Relaxed surfaces of Sr2GaMoO5N (Cc)

Miller indices refer to the conventional cell with roughly a = 9.6 Å, b = 12.2 Å, c = 5.6 Å, beta = 90.5°. A slab's termination, or an adsorbate's site, needn't be the most stable one. Unless it was free, the lattice is the bulk crystal's, which may come from another functional.

A (010) slab (4 Ga, 4 Mo, 4 N, 20 O and 8 Sr atoms), relaxed in r2SCAN with the first 12 atoms held:
40
Lattice="5.5606 0 0 0.1677 9.6857 0 0 0 27.953" pbc="T T F"
Sr 4.163 1.901 12.245
Sr 4.317 7.813 12.21
Mo 1.632 0.003 13.259
O 5.374 0.005 13.288
O 5.247 6.298 13.907
O 2.475 8.156 13.935
O 2.383 1.455 14.046
O 5.172 3.314 14.018
O 2.678 4.848 14.665
Mo 4.496 4.845 14.694
Sr 1.453 2.97 15.743
Sr 1.467 6.744 15.708
O 5.35 8.303 7.82
O 5.127 1.601 7.959
Mo 4.431 0.062 8.541
O 2.595 0.03 8.554
Sr 1.482 7.909 9.502
Sr 1.34 1.819 9.577
N 5.208 9.673 10.215
O 5.66 6.065 10.445
O 2.857 3.611 10.489
Ga 4.264 4.84 10.66
Ga 1.473 4.852 10.965
O 0.084 3.598 11.098
O 2.879 6.089 11.102
N 2.224 0.057 11.618
N 5.088 4.9 16.335
O 5.575 1.246 16.851
O 2.948 8.441 16.855
Ga 4.17 0.009 16.988
Ga 1.567 9.683 17.293
O 2.795 1.223 17.508
O 0.16 8.453 17.464
N 2.344 4.83 17.738
Sr 4.204 6.662 18.376
Sr 4.178 3.066 18.451
Mo 1.735 4.905 19.412
O 5.46 4.873 19.399
O 2.431 6.444 19.994
O 2.486 3.461 20.133
